Relaxed surfaces of AuCs2Ti9N12 (P-1)

Miller indices refer to the conventional cell with roughly a = 5.2 Å, b = 5.2 Å, c = 16.3 Å, alpha = 86.9°, beta = 96.1°, gamma = 120.0°. A slab's termination, or an adsorbate's site, needn't be the most stable one. Unless it was free, the lattice is the bulk crystal's, which may come from another functional.

A (001) slab (2 Au, 4 Cs, 24 N and 18 Ti atoms), relaxed in r2SCAN:
48
Lattice="5.2193 0 0 -0.0018 9.0393 0 0 0 32.9111" pbc="T T F"
Au 4.343 1.557 8.582
Cs 1.733 0.104 10.263
Cs 4.357 4.422 10.349
N 3.471 -0.001 13.016
N 0.874 1.503 13.018
N 3.483 3.023 13.015
N 0.86 4.518 13.008
N 3.48 6.016 13.007
N 0.871 7.536 13.008
Ti 2.613 1.511 13.826
Ti 0.003 3.006 13.832
Ti 2.6 4.52 13.829
Ti 0 6.031 13.824
Ti 2.609 7.526 13.819
Ti 5.211 9.038 13.82
N 1.739 -0.001 15.294
N 4.348 1.507 15.288
N 1.739 3.015 15.289
N 4.348 4.521 15.295
N 1.737 6.026 15.287
N 4.348 7.531 15.287
Ti 3.477 0 16.455
Ti 0.872 1.504 16.455
Ti 3.479 3.013 16.456
Ti 0.866 4.522 16.456
Ti 3.48 6.026 16.456
Ti 0.868 7.533 16.456
N 0 0.001 17.624
N 2.609 1.505 17.616
N -0.001 3.012 17.622
N 2.609 4.52 17.623
N -0.001 6.028 17.617
N 2.608 7.535 17.624
Ti 4.357 1.507 19.082
Ti 1.735 3.021 19.079
Ti 4.344 4.516 19.085
Ti 1.744 6.028 19.091
Ti 4.346 7.54 19.092
Ti 1.736 9.035 19.087
N 3.477 0.011 19.904
N 0.878 1.509 19.903
N 3.474 3.004 19.896
N 0.864 4.524 19.893
N 3.486 6.027 19.895
N 0.865 7.53 19.903
Cs 2.6 1.605 22.562
Cs 0.005 5.922 22.648
Au 2.615 4.47 24.329

A (11-2) slab (5 Au, 10 Cs, 60 N and 45 Ti atoms), relaxed in r2SCAN with the first 51 atoms held:
120
Lattice="9.0393 0 0 1.5054 17.0937 0 0 0 30.0722" pbc="T T F"
Ti 3.011 1.329 12.515
Ti 6.026 1.327 12.51
Ti 9.038 1.328 12.512
N 1.507 2.673 13.058
N 4.52 2.68 13.057
N 7.533 2.68 13.056
Cs 9.037 12.247 13.237
N 1.497 15.089 13.385
N 4.518 15.092 13.396
N 7.537 15.089 13.385
Ti 3.016 4.317 13.528
Ti 6.024 4.314 13.519
Ti 9.031 4.317 13.528
Au 3.011 10.207 13.774
Ti 3.007 16.097 14.02
Ti 6.031 16.097 14.02
Ti 9.038 16.1 14.029
N 1.505 5.322 14.152
N 4.526 5.325 14.164
N 7.525 5.325 14.164
Cs 6.024 8.167 14.311
N 3.01 0.647 14.49
N 6.023 0.641 14.492
N 9.037 0.64 14.492
Ti 1.506 1.991 15.034
Ti 4.518 1.992 15.036
Ti 7.53 1.993 15.038
N 3.013 3.344 15.58
N 6.026 3.337 15.582
N 9.039 3.344 15.58
Cs 4.517 12.911 15.761
N 3.017 15.753 15.909
N 6.016 15.753 15.909
N 9.037 15.756 15.92
Ti 1.503 4.978 16.043
Ti 4.511 4.981 16.052
Ti 7.535 4.981 16.052
Au 7.53 10.871 16.298
Ti 1.51 16.761 16.544
Ti 7.526 16.761 16.544
Ti 4.518 16.764 16.553
N 3.005 5.989 16.687
N 6.024 5.986 16.676
N 9.045 5.989 16.687
Cs 1.504 8.831 16.835
N 1.503 1.305 17.016
N 4.516 1.304 17.016
N 7.529 1.311 17.014
Ti 3.01 2.657 17.562
Ti 6.025 2.655 17.558
Ti 9.037 2.656 17.56
Cs 8.979 11.357 7.902
N 1.482 14.116 8.125
N 7.543 14.127 8.118
N 4.515 14.059 8.179
Au 2.435 9.074 8.749
Ti 3.004 14.833 8.849
Ti 6.021 14.839 8.849
Ti 9.034 14.884 8.859
N 1.502 16.535 9.532
N 4.517 16.527 9.518
N 7.532 16.537 9.534
Ti 1.508 0.539 10.115
Ti 4.518 0.543 10.116
Ti 7.532 0.555 10.122
Cs 4.493 11.473 10.298
N 3.01 2.007 10.584
N 6.023 2.013 10.581
N 9.039 2.011 10.583
N 3.013 14.389 10.807
N 6.018 14.392 10.806
N 9.036 14.407 10.818
Ti 1.506 3.442 11.195
Ti 4.518 3.457 11.191
Ti 7.532 3.457 11.193
Au 7.544 9.746 11.301
Ti 1.51 15.335 11.436
Ti 4.515 15.323 11.447
Ti 7.521 15.335 11.435
N 3.004 4.569 11.586
N 6.024 4.559 11.587
N 9.045 4.57 11.586
Cs 1.386 7.592 11.669
N 7.531 0.007 11.98
N 3.012 17.087 11.978
N 6.024 17.089 11.978
N 1.505 3.978 18.095
N 4.519 3.991 18.1
N 7.529 3.997 18.103
Cs 9.177 13.567 18.17
N 1.494 16.497 18.488
N 4.518 16.512 18.489
N 7.54 16.496 18.492
Ti 3.019 5.732 18.632
Ti 6.027 5.732 18.617
Ti 9.031 5.737 18.629
Ti 1.505 0.53 18.875
Ti 4.517 0.531 18.875
Ti 7.53 0.548 18.872
N 1.507 6.666 19.248
N 4.527 6.682 19.259
N 7.523 6.693 19.251
Au 2.709 11.281 19.297
N 3.014 1.963 19.501
N 6.027 1.973 19.498
N 9.034 1.968 19.5
Cs 5.918 9.417 19.562
Ti 1.506 3.419 19.949
Ti 4.515 3.432 19.958
Ti 7.53 3.444 19.963
N 3.01 4.532 20.533
N 9.042 4.546 20.546
N 6.024 4.556 20.571
Ti 1.501 6.171 21.201
Ti 4.534 6.231 21.216
Ti 7.536 6.267 21.21
N 6.026 7.093 21.837
N 9.071 6.994 21.935
N 2.997 6.912 21.977
Cs 1.698 9.443 22.502

A (-122) slab (5 Au, 10 Cs, 60 N and 45 Ti atoms), relaxed in r2SCAN with the first 51 atoms held:
120
Lattice="9.0406 0 0 -1.5062 17.0935 0 0 0 30.0701" pbc="T T F"
Ti 0 0 12.512
Ti 3.016 0 12.512
Ti 6.024 0 12.512
N 4.52 1.344 13.055
N 1.506 1.351 13.054
N 7.534 1.351 13.054
Cs 3.014 10.919 13.237
N 1.514 13.761 13.384
N 4.514 13.761 13.385
N 7.535 13.764 13.397
Ti 0.001 2.987 13.519
Ti 3.009 2.989 13.528
Ti 6.033 2.989 13.528
Au 6.027 8.879 13.773
Ti 0.006 14.769 14.018
Ti 3.013 14.771 14.028
Ti 6.022 14.769 14.018
N 1.5 3.997 14.162
N 4.52 3.993 14.15
N 7.541 3.996 14.162
Cs 0 6.839 14.31
N 1.508 16.406 14.493
N 4.521 16.406 14.493
N 7.535 16.413 14.491
Ti 1.504 0.664 15.035
Ti 4.52 0.664 15.035
Ti 7.537 0.664 15.035
N -0.001 2.008 15.579
N 3.013 2.015 15.577
N 6.026 2.015 15.578
Cs 7.534 11.582 15.76
N -0.006 14.425 15.908
N 3.014 14.428 15.92
N 6.034 14.425 15.908
Ti 4.521 3.651 16.043
Ti 1.513 3.653 16.052
Ti 7.529 3.653 16.052
Au 1.507 9.542 16.297
Ti 1.501 15.432 16.542
Ti 4.526 15.432 16.542
Ti 7.534 15.434 16.551
N 0 4.657 16.674
N 3.02 4.66 16.685
N 6.021 4.66 16.686
Cs 4.521 7.503 16.833
N 0.001 17.07 17.016
N 3.015 17.077 17.015
N 6.029 17.07 17.016
Ti 0 1.328 17.558
Ti 3.016 1.328 17.558
Ti 6.025 1.327 17.559
Cs 2.955 10.029 7.889
N 1.519 12.8 8.116
N 4.498 12.787 8.124
N 7.53 12.729 8.179
Au 5.447 7.746 8.739
Ti -0.004 13.509 8.848
Ti 6.02 13.504 8.848
Ti 3.011 13.555 8.859
N 1.508 15.207 9.534
N 4.519 15.205 9.532
N 7.533 15.197 9.518
Ti -0.002 16.307 10.116
Ti 3.014 16.317 10.121
Ti 6.031 16.307 10.116
Cs 7.506 10.142 10.296
N -0.001 0.678 10.581
N 3.012 0.682 10.582
N 6.027 0.683 10.581
N -0.006 13.062 10.806
N 3.012 13.077 10.818
N 6.029 13.06 10.807
Ti 1.507 2.128 11.191
Ti 4.521 2.116 11.195
Ti 7.532 2.129 11.19
Au 1.517 8.419 11.299
Ti 1.497 14.006 11.434
Ti 4.527 14.007 11.435
Ti 7.532 13.994 11.446
N 0 3.229 11.584
N 3.019 3.242 11.584
N 6.019 3.242 11.585
Cs 4.402 6.264 11.659
N -0.001 15.76 11.978
N 3.014 15.771 11.981
N 6.029 15.759 11.977
N 1.504 2.668 18.101
N 4.521 2.651 18.092
N 7.537 2.663 18.098
Cs 3.152 12.239 18.17
N 1.517 15.166 18.49
N 4.514 15.167 18.487
N 7.535 15.187 18.491
Ti 0.003 4.404 18.616
Ti 3.007 4.409 18.629
Ti 6.036 4.404 18.631
Ti 0.003 16.298 18.874
Ti 3.014 16.311 18.869
Ti 6.027 16.296 18.874
N 4.524 5.338 19.246
N 1.5 5.365 19.25
N 7.543 5.354 19.256
Au 5.712 9.947 19.315
N 0.002 0.646 19.499
N 3.012 0.639 19.499
N 6.029 0.635 19.498
Cs -0.11 8.088 19.567
Ti 4.521 2.095 19.949
Ti 1.506 2.112 19.96
Ti 7.535 2.104 19.956
N 3.017 3.219 20.543
N 6.026 3.204 20.532
N 0 3.228 20.568
Ti 4.517 4.844 21.199
Ti 1.513 4.938 21.208
Ti 7.549 4.903 21.215
N 0.002 5.764 21.835
N 3.047 5.666 21.933
N 6.013 5.585 21.976
Cs 4.702 8.111 22.514

A (2-11) slab (5 Au, 10 Cs, 60 N and 45 Ti atoms), relaxed in r2SCAN with the first 51 atoms held:
120
Lattice="9.0391 0 0 4.519 17.0936 0 0 0 30.0724" pbc="T T F"
Ti 4.52 15.766 12.512
Ti 7.532 15.766 12.51
Ti 10.547 15.765 12.515
N 6.025 14.414 13.057
N 9.039 14.414 13.058
N 12.051 14.42 13.06
Cs 1.507 4.847 13.238
N 3.007 2.005 13.385
N 6.027 2.002 13.396
N 9.047 2.005 13.385
Ti 4.526 12.777 13.527
Ti 7.534 12.78 13.518
Ti 10.541 12.777 13.527
Au 4.52 6.887 13.774
Ti 1.507 0.994 14.03
Ti 4.514 0.996 14.021
Ti 7.539 0.997 14.021
N 6.033 11.769 14.163
N 9.032 11.769 14.164
N 12.052 11.772 14.152
Cs 7.533 8.927 14.311
N 10.548 16.447 14.489
N 4.521 16.453 14.491
N 7.534 16.454 14.491
Ti 6.028 15.101 15.038
Ti 9.04 15.102 15.036
Ti 12.051 15.102 15.034
N 4.52 13.75 15.582
N 10.545 13.75 15.581
N 7.532 13.756 15.583
Cs 6.027 4.183 15.761
N 1.508 1.338 15.92
N 4.528 1.341 15.908
N 7.527 1.341 15.909
Ti 12.054 12.116 16.042
Ti 6.022 12.113 16.051
Ti 9.046 12.113 16.051
Au 9.04 6.223 16.298
Ti 3.019 0.333 16.545
Ti 9.034 0.332 16.545
Ti 6.027 0.33 16.554
N 4.513 11.105 16.688
N 7.533 11.108 16.676
N 10.553 11.105 16.687
Cs 3.014 8.263 16.835
N 6.028 15.783 17.013
N 9.041 15.789 17.015
N 12.054 15.79 17.015
Ti 4.521 14.438 17.56
Ti 7.532 14.438 17.558
Ti 10.548 14.437 17.562
Cs 10.488 5.74 7.899
N 2.992 2.977 8.125
N 9.053 2.974 8.124
N 6.024 3.031 8.176
Au 3.949 8.024 8.741
Ti 4.513 2.259 8.849
Ti 7.531 2.256 8.849
Ti 1.505 2.212 8.86
N 3.012 0.559 9.532
N 6.026 0.566 9.518
N 9.041 0.558 9.533
Ti 6.027 16.538 10.121
Ti 9.041 16.552 10.116
Ti 12.051 16.554 10.115
Cs 6.003 5.62 10.296
N 4.518 15.081 10.583
N 7.534 15.081 10.581
N 10.546 15.087 10.583
N 1.507 2.687 10.819
N 4.522 2.705 10.807
N 7.527 2.702 10.807
Ti 6.025 13.635 11.192
Ti 9.039 13.639 11.192
Ti 12.054 13.652 11.196
Au 9.053 7.349 11.3
Ti 3.021 1.758 11.436
Ti 6.025 1.77 11.447
Ti 9.031 1.759 11.436
N 4.511 12.523 11.587
N 7.534 12.535 11.586
N 10.552 12.525 11.585
Cs 2.895 9.503 11.665
N 4.52 0.006 11.977
N 7.533 0.006 11.978
N 6.027 17.086 11.98
N 6.03 13.102 18.099
N 9.039 13.098 18.103
N 12.053 13.116 18.095
Cs 1.649 3.527 18.169
N 3.007 0.596 18.49
N 6.028 0.58 18.491
N 9.052 0.601 18.49
Ti 4.529 11.362 18.631
Ti 7.537 11.362 18.616
Ti 10.54 11.357 18.629
Ti 6.026 16.547 18.872
Ti 9.042 16.561 18.876
Ti 12.055 16.563 18.874
N 3.017 10.428 19.248
Au 4.22 5.812 19.295
N 6.037 10.412 19.258
N 9.033 10.401 19.251
N 4.524 15.132 19.499
N 7.534 15.12 19.498
N 10.543 15.126 19.503
Cs 7.429 7.678 19.56
Ti 12.054 13.675 19.95
Ti 6.027 13.658 19.959
Ti 9.042 13.654 19.962
N 10.551 12.548 20.546
N 4.519 12.563 20.534
N 7.533 12.538 20.572
Ti 9.046 10.827 21.209
Ti 3.01 10.923 21.2
Ti 6.043 10.862 21.216
N 7.536 10 21.836
N 10.58 10.1 21.934
N 4.507 10.181 21.977
Cs 3.206 7.65 22.497

A (2-11) slab (5 Au, 10 Cs, 60 N and 45 Ti atoms), relaxed in r2SCAN with the first 48 atoms held:
120
Lattice="9.0391 0 0 4.519 17.0936 0 0 0 29.9256" pbc="T T F"
Ti 4.52 15.766 12.512
Ti 7.532 15.766 12.51
Ti 10.547 15.765 12.515
N 6.025 14.414 13.057
N 9.039 14.414 13.058
N 12.051 14.42 13.06
Cs 1.507 4.847 13.238
N 3.007 2.005 13.385
N 6.027 2.002 13.396
N 9.047 2.005 13.385
Ti 4.526 12.777 13.527
Ti 7.534 12.78 13.518
Ti 10.541 12.777 13.527
Au 4.52 6.887 13.774
Ti 1.507 0.994 14.03
Ti 4.514 0.996 14.021
Ti 7.539 0.997 14.021
N 6.033 11.769 14.163
N 9.032 11.769 14.164
N 12.052 11.772 14.152
Cs 7.533 8.927 14.311
N 10.548 16.447 14.489
N 4.521 16.453 14.491
N 7.534 16.454 14.491
Ti 6.028 15.101 15.038
Ti 9.04 15.102 15.036
Ti 12.051 15.102 15.034
N 4.52 13.75 15.582
N 10.545 13.75 15.581
N 7.532 13.756 15.583
Cs 6.027 4.183 15.761
N 1.508 1.338 15.92
N 4.528 1.341 15.908
N 7.527 1.341 15.909
Ti 12.054 12.116 16.042
Ti 6.022 12.113 16.051
Ti 9.046 12.113 16.051
Au 9.04 6.223 16.298
Ti 3.019 0.333 16.545
Ti 9.034 0.332 16.545
Ti 6.027 0.33 16.554
N 4.513 11.105 16.688
N 7.533 11.108 16.676
N 10.553 11.105 16.687
Cs 3.014 8.263 16.835
N 6.028 15.783 17.013
N 9.041 15.789 17.015
N 12.054 15.79 17.015
Cs 1.536 5.583 7.641
N 2.991 2.974 8.123
N 9.057 2.975 8.119
N 6.019 3.036 8.187
Ti 4.513 2.233 8.843
Ti 1.502 2.201 8.866
Ti 7.532 2.251 8.851
Au 3.758 8.165 9.009
N 3.011 0.549 9.525
N 6.026 0.553 9.507
N 9.04 0.555 9.53
Ti 6.026 16.536 10.117
Ti 9.041 16.539 10.112
Ti 12.05 16.543 10.111
Cs 5.841 5.461 10.307
Cs 6.346 9.848 10.527
N 4.518 15.068 10.57
N 7.533 15.071 10.57
N 10.546 15.071 10.574
N 1.506 2.685 10.823
N 4.522 2.687 10.802
N 7.521 2.698 10.808
Au 8.779 7.418 11.171
Ti 9.042 13.647 11.198
Ti 12.056 13.646 11.2
Ti 6.02 13.674 11.203
Ti 3.018 1.748 11.44
Ti 9.028 1.754 11.439
Ti 6.025 1.752 11.452
N 4.525 12.498 11.572
N 7.528 12.514 11.568
N 10.548 12.511 11.585
N 4.521 0.004 11.971
N 7.531 0.006 11.971
Cs 11.515 9.453 12.005
N 6.027 17.088 11.976
Ti 4.517 14.377 17.509
Ti 7.536 14.374 17.517
Ti 10.549 14.381 17.512
N 6.03 13.081 18.078
N 9.038 13.08 18.08
N 12.052 13.096 18.071
Cs 1.671 3.543 18.244
N 3.006 0.571 18.486
N 6.028 0.556 18.487
N 9.051 0.574 18.486
Au 4.531 5.589 18.59
Ti 4.522 11.327 18.646
Ti 7.531 11.32 18.626
Ti 10.534 11.323 18.647
Ti 6.025 16.515 18.86
Ti 9.043 16.532 18.866
Ti 12.055 16.531 18.866
N 3.01 10.401 19.26
N 6.03 10.391 19.279
N 9.025 10.381 19.273
N 4.524 15.102 19.48
N 7.532 15.094 19.471
N 10.542 15.102 19.483
Cs 7.299 7.576 19.888
Ti 6.024 13.645 19.937
Ti 9.044 13.644 19.939
Ti 12.051 13.648 19.932
N 4.517 12.539 20.508
N 10.546 12.533 20.506
N 7.532 12.533 20.557
Ti 3.006 10.866 21.237
Ti 6.03 10.886 21.24
Ti 9.022 10.863 21.232
N 7.522 10.054 21.876
N 10.534 10.246 22.03
N 4.522 10.257 22.034

A (-122) slab (5 Au, 10 Cs, 60 N and 45 Ti atoms), relaxed in r2SCAN with the first 48 atoms held:
120
Lattice="9.0406 0 0 -1.5062 17.0935 0 0 0 29.9224" pbc="T T F"
Ti 0 0 12.512
Ti 3.016 0 12.512
Ti 6.024 0 12.512
N 4.52 1.344 13.055
N 1.506 1.351 13.054
N 7.534 1.351 13.054
Cs 3.014 10.919 13.237
N 1.514 13.761 13.384
N 4.514 13.761 13.385
N 7.535 13.764 13.397
Ti 0.001 2.987 13.519
Ti 3.009 2.989 13.528
Ti 6.033 2.989 13.528
Au 6.027 8.879 13.773
Ti 0.006 14.769 14.018
Ti 3.013 14.771 14.028
Ti 6.022 14.769 14.018
N 1.5 3.997 14.162
N 4.52 3.993 14.15
N 7.541 3.996 14.162
Cs 0 6.839 14.31
N 1.508 16.406 14.493
N 4.521 16.406 14.493
N 7.535 16.413 14.491
Ti 1.504 0.664 15.035
Ti 4.52 0.664 15.035
Ti 7.537 0.664 15.035
N -0.001 2.008 15.579
N 3.013 2.015 15.577
N 6.026 2.015 15.578
Cs 7.534 11.582 15.76
N -0.006 14.425 15.908
N 3.014 14.428 15.92
N 6.034 14.425 15.908
Ti 4.521 3.651 16.043
Ti 1.513 3.653 16.052
Ti 7.529 3.653 16.052
Au 1.507 9.542 16.297
Ti 1.501 15.432 16.542
Ti 4.526 15.432 16.542
Ti 7.534 15.434 16.551
N 0 4.657 16.674
N 3.02 4.66 16.685
N 6.021 4.66 16.686
Cs 4.521 7.503 16.833
N 0.001 17.07 17.016
N 3.015 17.077 17.015
N 6.029 17.07 17.016
Cs 3.02 10.169 7.684
N 1.523 12.795 8.117
N 4.495 12.789 8.125
N 7.525 12.726 8.188
Ti 6.018 13.529 8.843
Ti -0.004 13.514 8.851
Ti 3.007 13.567 8.864
Au 5.253 7.597 9.019
N 1.508 15.212 9.531
N 4.516 15.217 9.524
N 7.533 15.209 9.506
Ti -0.001 16.315 10.112
Ti 3.011 16.329 10.118
Ti 6.03 16.312 10.11
Cs 7.341 10.299 10.316
Cs 7.842 5.92 10.537
N -0.001 0.688 10.572
N 3.012 0.698 10.57
N 6.028 0.697 10.572
N -0.012 13.067 10.808
N 3.012 13.082 10.821
N 6.028 13.077 10.802
Au 1.247 8.348 11.134
Ti 1.511 2.119 11.197
Ti 4.523 2.123 11.2
Ti 7.528 2.092 11.202
Ti 1.495 14.012 11.437
Ti 4.523 14.018 11.439
Ti 7.532 14.011 11.451
N -0.006 3.25 11.565
N 3.015 3.255 11.586
N 6.034 3.267 11.571
Cs 3.969 6.324 12.021
N -0.002 15.759 11.971
N 3.013 15.772 11.975
N 6.028 15.76 11.972
Ti 0.002 1.387 17.513
Ti 3.015 1.392 17.511
Ti 6.026 1.388 17.511
N 1.505 2.68 18.073
N 4.523 2.673 18.074
N 7.534 2.68 18.076
Cs 2.987 12.208 18.237
N 1.515 15.192 18.485
N 4.511 15.193 18.483
N 7.536 15.209 18.485
Ti 3.007 4.442 18.649
Ti 6.034 4.434 18.644
Ti 0.001 4.468 18.633
Au 5.875 10.297 18.619
Ti 0.001 16.328 18.863
Ti 3.014 16.342 18.858
Ti 6.027 16.323 18.863
N 1.507 5.365 19.284
N 4.527 5.368 19.262
N 7.53 5.361 19.305
N -0.002 0.665 19.473
N 3.014 0.665 19.478
N 6.03 0.663 19.473
Ti 1.507 2.124 19.935
Ti 4.517 2.121 19.936
Ti 7.538 2.107 19.932
N 0 3.217 20.544
N 3.014 3.229 20.508
N 6.028 3.218 20.54
Cs 7.531 8.266 20.987
Ti 1.501 4.905 21.242
Ti 4.529 4.914 21.232
Ti 7.535 4.824 21.252
N 3.017 5.51 22.046
N -0.02 5.612 21.964
N 6.048 5.626 21.95

A (11-2) slab (5 Au, 10 Cs, 60 N and 45 Ti atoms), relaxed in r2SCAN with the first 48 atoms held:
120
Lattice="9.0393 0 0 1.5054 17.0937 0 0 0 29.9248" pbc="T T F"
Ti 3.011 1.329 12.515
Ti 6.026 1.327 12.51
Ti 9.038 1.328 12.512
N 1.507 2.673 13.058
N 4.52 2.68 13.057
N 7.533 2.68 13.056
Cs 9.037 12.247 13.237
N 1.497 15.089 13.385
N 4.518 15.092 13.396
N 7.537 15.089 13.385
Ti 3.016 4.317 13.528
Ti 6.024 4.314 13.519
Ti 9.031 4.317 13.528
Au 3.011 10.207 13.774
Ti 3.007 16.097 14.02
Ti 6.031 16.097 14.02
Ti 9.038 16.1 14.029
N 1.505 5.322 14.152
N 4.526 5.325 14.164
N 7.525 5.325 14.164
Cs 6.024 8.167 14.311
N 3.01 0.647 14.49
N 6.023 0.641 14.492
N 9.037 0.64 14.492
Ti 1.506 1.991 15.034
Ti 4.518 1.992 15.036
Ti 7.53 1.993 15.038
N 3.013 3.344 15.58
N 6.026 3.337 15.582
N 9.039 3.344 15.58
Cs 4.517 12.911 15.761
N 3.017 15.753 15.909
N 6.016 15.753 15.909
N 9.037 15.756 15.92
Ti 1.503 4.978 16.043
Ti 4.511 4.981 16.052
Ti 7.535 4.981 16.052
Au 7.53 10.871 16.298
Ti 1.51 16.761 16.544
Ti 7.526 16.761 16.544
Ti 4.518 16.764 16.553
N 3.005 5.989 16.687
N 6.024 5.986 16.676
N 9.045 5.989 16.687
Cs 1.504 8.831 16.835
N 1.503 1.305 17.016
N 4.516 1.304 17.016
N 7.529 1.311 17.014
Cs 9.048 11.494 7.691
N 1.48 14.119 8.125
N 7.546 14.12 8.119
N 4.508 14.057 8.188
Ti 3.001 14.86 8.844
Ti 6.021 14.841 8.851
Ti 9.03 14.895 8.865
Au 2.25 8.922 9.015
N 1.501 16.547 9.525
N 4.516 16.54 9.507
N 7.531 16.539 9.529
Ti 4.518 0.544 10.11
Ti 1.505 0.554 10.111
Ti 7.531 0.564 10.118
Cs 4.327 11.63 10.318
Cs 4.838 7.248 10.534
N 3.011 2.021 10.574
N 6.023 2.02 10.569
N 9.039 2.028 10.572
N 3.011 14.407 10.802
N 6.011 14.395 10.808
N 9.035 14.41 10.821
Au 7.28 9.679 11.136
Ti 1.508 3.45 11.2
Ti 4.514 3.419 11.203
Ti 7.536 3.448 11.199
Ti 1.507 15.347 11.439
Ti 7.519 15.339 11.439
Ti 4.515 15.341 11.452
N 3.018 4.594 11.571
N 6.019 4.579 11.568
N 9.041 4.584 11.587
N 7.532 0.007 11.975
Cs 0.964 7.65 12.018
N 3.011 17.09 11.971
N 6.023 17.087 11.972
Ti 3.007 2.712 17.512
Ti 6.023 2.722 17.514
Ti 9.04 2.72 17.512
N 1.507 3.998 18.077
N 4.515 4.008 18.078
N 7.53 4.01 18.074
Cs 9.011 13.536 18.238
N 1.493 16.523 18.484
N 4.517 16.536 18.486
N 7.538 16.52 18.486
Ti 3.018 5.761 18.645
Ti 6.025 5.798 18.634
Ti 9.03 5.77 18.65
Au 2.86 11.625 18.621
Ti 1.504 0.56 18.865
Ti 4.516 0.561 18.863
Ti 7.532 0.578 18.859
N 1.511 6.695 19.264
N 4.513 6.689 19.307
N 7.53 6.693 19.286
N 3.014 1.989 19.478
N 6.023 1.995 19.47
N 9.036 1.992 19.48
Ti 1.501 3.444 19.938
Ti 4.518 3.436 19.934
Ti 7.532 3.456 19.938
N 3.01 4.546 20.542
N 6.023 4.544 20.547
N 9.038 4.556 20.51
Cs 4.513 9.594 20.988
Ti 1.513 6.24 21.233
Ti 7.524 6.233 21.244
Ti 4.517 6.152 21.254
N 9.041 6.837 22.048
N 6.003 6.94 21.966
N 3.031 6.953 21.953
